Relaxed crystal structures

Rb2Se2 (P-62m), relaxed in HSEsol:
{"group": "P-62m", "cell": {"a": 9.301, "c": 5.967}, "sites": [["Rb", "3f", 0.3173, 0, 0], ["Rb", "3g", 0.6515, 0, 0.5], ["Se", "2e", 0, 0, 0.2996], ["Se", "4h", "1/3", "2/3", 0.2014]]}

CaP (P-62m), relaxed in HSEsol:
{"group": "P-62m", "cell": {"a": 7.577, "c": 5.669}, "sites": [["Ca", "3f", 0.3086, 0, 0], ["Ca", "3g", 0.6429, 0, 0.5], ["P", "2e", 0, 0, 0.3033], ["P", "4h", "1/3", "2/3", 0.2012]]}

SrP (P-62m), relaxed in HSEsol:
{"group": "P-62m", "cell": {"a": 7.996, "c": 5.975}, "sites": [["Sr", "3f", 0.3057, 0, 0], ["Sr", "3g", 0.6406, 0, 0.5], ["P", "2e", 0, 0, 0.3127], ["P", "4h", "1/3", "2/3", 0.192]]}

NaNbS2 (P-6m2), relaxed in HSEsol:
{"group": "P-6m2", "cell": {"a": 3.363, "c": 7.08}, "sites": [["Nb", "1c", "1/3", "2/3", 0], ["Na", "1f", "2/3", "1/3", 0.5], ["S", "2g", 0, 0, 0.2171]]}

K2Se2 (P-62m), relaxed in HSEsol:
{"group": "P-62m", "cell": {"a": 8.915, "c": 5.754}, "sites": [["K", "3f", 0.3197, 0, 0], ["K", "3g", 0.6535, 0, 0.5], ["Se", "2e", 0, 0, 0.2911], ["Se", "4h", "1/3", "2/3", 0.2099]]}

K3Se2Cl (P-62m), relaxed in HSEsol:
{"group": "P-62m", "cell": {"a": 8.423, "c": 6.591}, "sites": [["K", "3f", 0.2964, 0, 0], ["K", "3g", 0.6754, 0, 0.5], ["Cl", "2e", 0, 0, 0.2581], ["Se", "4h", "1/3", "2/3", 0.1829]]}

Cs3Se2Cl (P-62m), relaxed in HSEsol:
{"group": "P-62m", "cell": {"a": 9.298, "c": 7.001}, "sites": [["Cs", "3f", 0.2978, 0, 0], ["Cs", "3g", 0.6704, 0, 0.5], ["Cl", "2e", 0, 0, 0.2638], ["Se", "4h", "1/3", "2/3", 0.1711]]}

Ba3Ca3P2S4 (P-62m), relaxed in HSEsol:
{"group": "P-62m", "cell": {"a": 7.32, "c": 7.014}, "sites": [["Ca", "3f", 0.3674, 0, 0], ["Ba", "3g", 0.6743, 0, 0.5], ["P", "2e", 0, 0, 0.1629], ["S", "4h", "1/3", "2/3", 0.2402]]}

Rb3K3Se4Cl2 (P-62m), relaxed in HSEsol:
{"group": "P-62m", "cell": {"a": 8.522, "c": 6.794}, "sites": [["K", "3f", 0.2961, 0, 0], ["Rb", "3g", 0.6705, 0, 0.5], ["Cl", "2e", 0, 0, 0.2551], ["Se", "4h", "1/3", "2/3", 0.1766]]}

Cs3Na3Se4Cl2 (P-62m), relaxed in r2SCAN:
{"group": "P-62m", "cell": {"a": 8.047, "c": 7.351}, "sites": [["Na", "3f", 0.2965, 0, 0], ["Cs", "3g", 0.6607, 0, 0.5], ["Cl", "2e", 0, 0, 0.2296], ["Se", "4h", "1/3", "2/3", 0.1634]]}

Na3Nb3Se2S4 (P-62m), relaxed in HSEsol:
{"group": "P-62m", "cell": {"a": 5.904, "c": 7.207}, "sites": [["Nb", "3f", 0.3433, 0, 0], ["Na", "3g", 0.6474, 0, 0.5], ["Se", "2e", 0, 0, 0.2246], ["S", "4h", "1/3", "2/3", 0.2139]]}
